Relaxed surfaces of LaNiSnH2 (P63/mmc)

Miller indices refer to the conventional cell with roughly a = 4.4 Å, c = 8.7 Å. A slab's termination, or an adsorbate's site, needn't be the most stable one. Unless it was free, the lattice is the bulk crystal's, which may come from another functional.

A (10-12) slab (16 H, 8 La, 8 Ni and 8 Sn atoms), relaxed in r2SCAN:
40
Lattice="4.4268 0 0 0 11.6122 0 0 0 27.3139" pbc="T T F"
H 2.213 11.128 8.23
Sn 0 6.576 8.826
H 2.213 4.42 8.872
Ni 2.213 0.735 9.123
La 2.213 8.943 9.432
La 0 3.214 9.536
Ni 2.213 5.671 9.748
Sn 0 11.485 9.695
H 2.213 2.082 9.904
H 0 8.568 10.652
H 2.213 6.864 10.76
Ni 0 9.831 11.643
H 0 1.988 11.659
Sn 2.213 4.099 11.792
La 2.213 0.73 12.245
La 0 6.544 12.229
Ni 0 3.198 12.676
Sn 2.213 9.034 12.696
H 0 11.02 12.685
H 2.213 6.206 13.568
H 0 4.361 13.746
Sn 0 1.533 14.618
Ni 2.213 7.37 14.638
H 2.213 11.159 14.629
La 2.213 4.023 15.085
La 0 9.837 15.069
Sn 0 6.468 15.521
Ni 2.213 0.737 15.671
H 2.213 8.579 15.655
H 0 3.703 16.554
H 2.213 1.999 16.662
H 0 8.486 17.41
Ni 0 4.897 17.566
Sn 2.213 10.694 17.619
La 2.213 7.353 17.778
La 0 1.624 17.882
Ni 0 9.833 18.191
H 0 6.148 18.442
Sn 2.213 3.991 18.488
H 0 11.051 19.084

A (10-12) slab (16 H, 8 La, 8 Ni and 8 Sn atoms), relaxed in r2SCAN:
40
Lattice="4.4268 0 0 0 11.6122 0 0 0 26.9993" pbc="T T F"
H 0 4.689 8.304
Sn 0 1.439 8.689
H 2.213 10.988 8.694
La 2.213 3.884 9.232
Sn 0 6.303 9.377
Ni 2.213 7.364 9.363
La 0 9.712 9.361
Ni 2.213 0.602 9.589
H 2.213 8.827 9.862
H 0 3.536 10.519
H 2.213 1.8 10.621
Ni 0 4.757 11.529
H 0 8.614 11.56
Sn 2.213 10.664 11.633
La 2.213 7.24 12.003
La 0 1.506 12.07
Sn 2.213 3.941 12.548
H 0 6.004 12.477
Ni 0 9.8 12.532
H 2.213 1.101 13.383
H 0 10.953 13.616
Ni 2.213 2.254 14.467
H 2.213 6.05 14.523
Sn 0 8.113 14.451
La 2.213 10.547 14.929
La 0 4.814 14.996
Sn 0 1.389 15.367
H 2.213 3.439 15.439
Ni 2.213 7.297 15.47
H 0 10.254 16.378
H 2.213 8.518 16.48
H 0 3.226 17.137
Ni 0 11.452 17.41
La 2.213 2.341 17.638
Ni 0 4.689 17.636
Sn 2.213 5.751 17.623
La 0 8.169 17.767
H 0 1.066 18.305
Sn 2.213 10.614 18.31
H 2.213 7.365 18.696

A (11-24) slab (28 H, 14 La, 14 Ni and 14 Sn atoms), relaxed in r2SCAN:
70
Lattice="7.6675 0 0 0 12.4274 0 0 0 27.2002" pbc="T T F"
H 0.9 1.855 8.046
H 6.768 8.069 8.046
Sn 6.25 3.152 8.863
Sn 1.417 9.365 8.863
Ni 1.051 2.892 9.136
La 0.008 6.107 9.138
Ni 6.617 9.105 9.136
La 7.659 12.321 9.138
H 5.187 0.278 9.42
H 2.48 6.492 9.42
H 1.273 4.136 10.063
H 6.395 10.35 10.063
Sn 2.643 1.384 10.404
Ni 5.196 1.431 10.42
Ni 2.471 7.645 10.42
Sn 5.024 7.597 10.404
La 3.772 4.47 10.596
La 3.896 10.683 10.596
H 6.375 4.883 10.851
H 1.292 11.097 10.851
H 5.164 2.537 11.538
H 2.504 8.751 11.538
La 0.02 2.959 12.048
Ni 6.375 6.041 11.962
La 7.647 9.172 12.048
Ni 1.293 12.255 11.962
Sn 1.27 6.099 12.108
Sn 6.397 12.313 12.108
H 2.564 3.376 12.477
H 5.103 9.589 12.477
H 1.328 0.937 13.084
H 6.339 7.151 13.084
La 3.834 1.389 13.6
Ni 2.571 4.496 13.6
Sn 5.136 4.496 13.6
La 3.834 7.603 13.6
Sn 2.532 10.71 13.6
Ni 5.097 10.71 13.6
H 6.339 1.841 14.116
H 1.328 8.055 14.116
H 2.564 5.616 14.724
H 5.103 11.83 14.724
Sn 1.27 2.893 15.092
Sn 6.397 9.106 15.092
Ni 6.375 2.951 15.238
La 0.02 6.033 15.152
Ni 1.293 9.164 15.238
La 7.647 12.247 15.152
H 2.504 0.241 15.662
H 5.164 6.455 15.662
H 6.375 4.109 16.349
H 1.292 10.322 16.349
La 3.772 4.522 16.604
La 3.896 10.736 16.604
Ni 2.471 1.347 16.78
Sn 5.024 1.394 16.797
Sn 2.643 7.608 16.797
Ni 5.196 7.56 16.78
H 1.273 4.856 17.137
H 6.395 11.069 17.137
H 2.48 2.5 17.78
H 5.187 8.714 17.78
La 0.008 2.885 18.062
Ni 1.051 6.1 18.065
La 7.659 9.098 18.062
Ni 6.617 12.314 18.065
Sn 6.25 5.84 18.337
Sn 1.417 12.054 18.337
H 6.768 0.923 19.154
H 0.9 7.137 19.154

A (10-13) slab (40 H, 20 La, 20 Ni and 20 Sn atoms), relaxed in r2SCAN:
100
Lattice="4.4268 0 0 0 28.8673 0 0 0 27.2217" pbc="T T F"
La 0 28.707 8.102
Sn 2.213 2.165 8.311
Ni 0 3.233 8.534
Ni 2.213 17.593 8.591
H 0 6.911 8.713
Sn 0 16.464 8.663
H 2.213 21.296 8.827
H 2.213 28.016 9.015
La 2.213 5.514 9.075
Sn 2.213 8.973 9.091
H 0 26.503 9.104
La 0 19.918 9.209
Sn 0 23.332 9.207
H 0 13.86 9.261
H 0 4.53 9.376
H 2.213 12.282 9.496
H 2.213 18.851 9.495
Ni 0 7.98 9.798
Ni 2.213 22.372 9.913
La 0 11.294 10.123
Ni 2.213 0.192 10.188
La 2.213 25.72 10.209
Ni 0 14.711 10.49
Sn 2.213 13.62 10.885
H 2.213 3.99 10.982
H 0 8.965 11.04
H 0 18.388 11.087
H 2.213 23.357 11.145
La 0 2.611 11.154
Sn 0 28.094 11.188
La 2.213 17.03 11.301
H 2.213 1.204 11.374
H 2.213 10.704 11.355
H 0 25.107 11.43
Sn 0 6.024 11.469
Sn 2.213 20.434 11.592
H 0 15.712 11.686
Ni 2.213 4.974 12.178
Ni 0 19.385 12.304
La 2.213 8.349 12.398
La 0 22.771 12.523
Ni 2.213 11.662 12.609
Ni 0 26.071 12.701
H 0 0.981 13.263
Sn 0 10.647 13.344
H 2.213 5.884 13.459
H 2.213 15.323 13.455
Sn 2.213 25.089 13.484
H 0 7.718 13.637
La 0 14.013 13.611
H 0 20.309 13.585
La 2.213 28.447 13.611
Sn 2.213 2.937 13.738
H 2.213 12.704 13.767
H 2.213 22.143 13.763
Sn 0 17.379 13.878
H 0 27.045 13.958
Ni 0 1.955 14.52
Ni 2.213 16.364 14.613
La 0 5.256 14.698
La 2.213 19.678 14.824
Ni 0 8.642 14.918
Ni 2.213 23.053 15.044
H 0 12.315 15.536
Sn 2.213 7.592 15.629
H 0 2.919 15.792
Sn 0 22.002 15.753
H 2.213 26.823 15.848
La 2.213 10.996 15.921
H 2.213 17.322 15.867
Sn 0 28.8 16.034
H 2.213 4.67 16.076
H 0 9.639 16.135
La 0 25.416 16.068
H 0 19.062 16.182
H 2.213 24.036 16.24
Sn 2.213 14.407 16.336
Ni 0 13.316 16.731
La 2.213 2.307 17.013
Ni 2.213 27.835 17.033
La 0 16.732 17.098
Ni 2.213 5.655 17.309
Ni 0 20.047 17.423
H 2.213 9.175 17.727
H 2.213 15.745 17.725
H 0 23.496 17.846
Sn 0 4.695 18.015
La 0 8.108 18.013
H 0 14.167 17.961
H 0 1.523 18.117
Sn 2.213 19.054 18.131
La 2.213 22.512 18.147
H 2.213 0.011 18.207
H 2.213 6.731 18.394
H 0 21.116 18.509
Ni 2.213 10.433 18.631
Sn 0 11.562 18.559
Ni 0 24.793 18.688
Sn 2.213 25.862 18.91
La 0 28.187 19.12

A (0001) slab (8 H, 4 La, 4 Ni and 4 Sn atoms), relaxed in r2SCAN with the first 10 atoms held:
20
Lattice="4.4268 0 0 -2.2134 3.8337 0 0 0 31.509" pbc="T T F"
Sn 2.213 1.278 12.18
Ni 0 2.556 12.18
H 0 2.556 13.753
La 0 0 14.361
H 2.213 1.278 14.968
Ni 2.213 1.278 16.541
Sn 0 2.556 16.541
H 2.213 1.278 18.113
La 0 0 18.721
H 0 2.556 19.329
Sn 0 2.556 7.583
Ni 2.213 1.278 8.061
H 2.213 1.278 9.633
La 0 0 9.943
H 0 2.556 10.633
Sn 2.213 1.278 20.832
Ni 0 2.556 20.919
H 0 2.556 22.494
La 0 0 22.943
H 2.213 1.278 23.807
